Relaxed structures from a DFT study of H at the Σ3 (111)[1-10] symmetric tilt grain boundary in bcc Mo

They can include metastable forms and reference structures, such as a clean host or a free molecule. Learned potentials proposed many of the starting structures, and made any amorphous part.

A bicrystal and its third vector (HMo60), relaxed in r2SCAN:
61
Lattice="4.4559 0 0 0 7.7178 -0.0051 0.0002 -0.0184 27.8733" pbc="T T T"
Mo 3.344 1.931 0.006
Mo 1.117 5.789 0.006
Mo 1.115 0.625 1.227
Mo 3.343 4.483 1.227
Mo 1.115 3.198 1.928
Mo 3.343 7.057 1.926
Mo 3.343 1.91 2.865
Mo 1.115 5.77 2.866
Mo 1.115 0.625 3.797
Mo 3.344 4.484 3.797
Mo 1.115 3.196 4.684
Mo 3.343 7.057 4.686
Mo 3.343 1.91 5.586
Mo 1.115 5.769 5.585
Mo 1.114 0.624 6.513
Mo 3.343 4.483 6.511
Mo 1.115 3.198 7.42
Mo 3.342 7.055 7.42
Mo 3.341 1.911 8.345
Mo 1.116 5.769 8.345
Mo 1.114 0.624 9.245
Mo 3.343 4.483 9.249
Mo 1.113 3.194 10.129
Mo 3.345 7.059 10.136
Mo 3.341 1.907 11.071
Mo 1.119 5.775 11.066
Mo 1.119 0.621 12.015
Mo 3.345 4.489 11.987
Mo 1.096 3.186 12.699
Mo 3.357 7.064 12.715
Mo 3.339 1.907 13.943
H 2.394 4.11 13.943
Mo 1.134 5.779 13.942
Mo 1.096 3.185 15.186
Mo 3.356 7.065 15.17
Mo 1.118 0.621 15.873
Mo 3.344 4.489 15.898
Mo 3.341 1.908 16.815
Mo 1.118 5.775 16.819
Mo 3.345 7.06 17.75
Mo 1.113 3.195 17.756
Mo 1.114 0.625 18.64
Mo 3.342 4.484 18.637
Mo 3.341 1.912 19.541
Mo 1.116 5.77 19.541
Mo 1.115 3.199 20.465
Mo 3.342 7.056 20.466
Mo 1.114 0.626 21.373
Mo 3.343 4.484 21.375
Mo 3.342 1.912 22.3
Mo 1.115 5.772 22.3
Mo 1.115 3.198 23.202
Mo 3.343 7.058 23.2
Mo 1.115 0.625 24.089
Mo 3.343 4.485 24.088
Mo 3.343 1.912 25.02
Mo 1.115 5.771 25.019
Mo 1.115 3.197 25.957
Mo 3.343 7.056 25.959
Mo 1.115 0.626 26.659
Mo 3.343 4.484 26.659

A bicrystal and its third vector (HMo30), relaxed in r2SCAN:
31
Lattice="4.4559 0 0.0012 2.2279 3.8589 0.0019 0.0078 0.0094 27.919" pbc="T T T"
Mo 3.344 1.931 0.007
Mo 1.123 0.654 1.228
Mo 5.578 3.225 1.94
Mo 3.351 1.94 2.868
Mo 1.123 0.653 3.802
Mo 5.579 3.226 4.684
Mo 3.35 1.94 5.59
Mo 1.122 0.653 6.512
Mo 5.578 3.226 7.426
Mo 3.35 1.939 8.346
Mo 1.121 0.653 9.255
Mo 5.578 3.226 10.132
Mo 3.352 1.94 11.075
Mo 1.127 0.655 11.99
Mo 5.572 3.221 12.716
H 0.184 0.267 13.964
Mo 3.359 1.943 13.967
Mo 5.571 3.221 15.217
Mo 1.126 0.655 15.943
Mo 3.349 1.94 16.858
Mo 5.576 3.226 17.8
Mo 1.119 0.653 18.678
Mo 3.348 1.939 19.587
Mo 5.576 3.226 20.506
Mo 1.12 0.653 21.42
Mo 3.347 1.939 22.343
Mo 5.576 3.225 23.249
Mo 1.121 0.653 24.13
Mo 3.348 1.939 25.065
Mo 5.577 3.226 25.993
Mo 1.121 0.653 26.704
